Relaxed surfaces of NdCrO3 (Pnma)

Miller indices refer to the conventional cell with roughly a = 5.5 Å, b = 7.7 Å, c = 5.4 Å. A slab's termination, or an adsorbate's site, needn't be the most stable one. Unless it was free, the lattice is the bulk crystal's, which may come from another functional.

A (100) slab (12 Cr, 12 Nd and 36 O atoms), relaxed in r2SCAN+rVV10+U with the first 24 atoms held:
60
Lattice="5.4172 0 0 0 7.6918 0 0 0 31.5758" pbc="T T F"
O 3.853 0.327 12.833
O 3.853 3.519 12.833
O 1.144 4.173 13.252
O 1.144 7.365 13.252
Nd 5.363 1.923 14.173
O 3.139 5.769 14.321
Cr 2.709 0 14.415
Cr 2.709 3.846 14.415
O 2.278 1.923 14.509
Nd 0.054 5.769 14.657
O 4.273 0.327 15.578
O 4.273 3.519 15.578
O 1.565 4.173 15.997
O 1.565 7.365 15.997
Nd 2.763 1.923 16.919
O 4.986 5.769 17.067
Cr 0 0 17.161
Cr 0 3.846 17.161
O 0.431 1.923 17.254
Nd 2.655 5.769 17.403
O 3.853 0.327 18.324
O 3.853 3.519 18.324
O 1.144 4.173 18.743
O 1.144 7.365 18.743
O 0.897 3.961 7.982
O 0.897 7.577 7.982
Nd 0.105 1.923 8.815
O 3.048 5.769 8.792
O 2.417 1.923 8.987
Cr 2.524 3.915 8.956
Cr 2.524 7.623 8.957
Nd 5.405 5.769 9.105
O 4.223 0.285 10.073
O 4.223 3.561 10.073
O 1.592 4.146 10.573
O 1.592 7.391 10.573
Nd 2.805 1.923 11.403
O 4.997 5.769 11.578
O 0.411 1.923 11.674
Cr 5.397 3.857 11.658
Cr 5.397 7.681 11.658
Nd 2.673 5.769 11.924
Nd 5.382 1.923 19.652
Cr 2.689 0.011 19.917
Cr 2.689 3.835 19.917
O 3.12 5.769 19.902
O 2.288 1.923 19.997
Nd 0.096 5.769 20.173
O 4.301 0.3 21.003
O 4.301 3.545 21.003
O 1.515 4.131 21.503
O 1.515 7.407 21.503
Nd 2.697 1.923 22.471
Cr 5.233 0.069 22.619
Cr 5.233 3.777 22.619
O 5.125 5.769 22.588
O 0.34 1.923 22.783
Nd 2.814 5.769 22.761
O 3.605 0.115 23.594
O 3.605 3.731 23.594
